Relaxed structures: AgCoF4

In AgCoF4, one Co atom in 4 was replaced by Ni, Zn or Rh. All runs used one cell of 24 atoms, in which the atoms and the lattice relaxed.

AgCoF4 (P2/m), spin-polarized, relaxed in PBEsol:
{"group": "P2/m", "cell": {"a": 5.084, "b": 3.116, "c": 5.117, "beta": 90.22}, "sites": [["Ag", "1a", 0, 0, 0], ["Co", "1h", 0.5, 0.5, 0.5], ["F", "2m", 0.3216, 0, 0.6732], ["F", "2n", 0.2466, 0.5, 0.2425]]}

Ni substituting for Co in AgCoF4 (P2/m), 1 in 4, spin-polarized, relaxed in PBEsol:
{"group": "C2/m", "cell": {"a": 10.201, "b": 6.179, "c": 11.327, "beta": 116.34}, "sites": [["Ag", "8j", 0.1266, 0.2542, 0.2525], ["Co", "2c", 0, 0, 0.5], ["Co", "4i", 0.2492, 0, 0.001], ["F", "4i", 0.0657, 0, 0.3732], ["F", "4i", 0.0667, 0.5, 0.375], ["F", "4i", 0.1829, 0, 0.1281], ["F", "4i", 0.1869, 0.5, 0.128], ["F", "8j", 0.1179, 0.2509, 0.911], ["F", "8j", 0.1294, 0.2545, 0.5885], ["Ni", "2d", 0, 0.5, 0.5]]}

Zn substituting for Co in AgCoF4 (P2/m), 1 in 4, spin-polarized, relaxed in PBEsol:
{"group": "C2/m", "cell": {"a": 10.163, "b": 6.273, "c": 11.244, "beta": 116.1}, "sites": [["Ag", "8j", 0.1266, 0.251, 0.2514], ["Co", "2c", 0, 0, 0.5], ["Co", "4i", 0.2494, 0.5, 0.9983], ["F", "4i", 0.0615, 0.5, 0.3603], ["F", "4i", 0.0624, 0, 0.3677], ["F", "4i", 0.1786, 0.5, 0.1224], ["F", "4i", 0.1868, 0, 0.1312], ["F", "8j", 0.12, 0.2467, 0.912], ["F", "8j", 0.1335, 0.2366, 0.5886], ["Zn", "2d", 0, 0.5, 0.5]]}

Rh substituting for Co in AgCoF4 (P2/m), 1 in 4, spin-polarized, relaxed in PBEsol:
{"group": "C2/m", "cell": {"a": 10.187, "b": 6.245, "c": 11.387, "beta": 115.02}, "sites": [["Ag", "8j", 0.1201, 0.2414, 0.2418], ["Co", "2c", 0, 0, 0.5], ["Co", "4i", 0.2481, 0.5, 0.0005], ["F", "4i", 0.0639, 0, 0.3718], ["F", "4i", 0.0706, 0.5, 0.3642], ["F", "4i", 0.2061, 0.5, 0.1435], ["F", "4i", 0.2232, 0, 0.1491], ["F", "8j", 0.1147, 0.2453, 0.9296], ["F", "8j", 0.1295, 0.2564, 0.5852], ["Rh", "2d", 0, 0.5, 0.5]]}
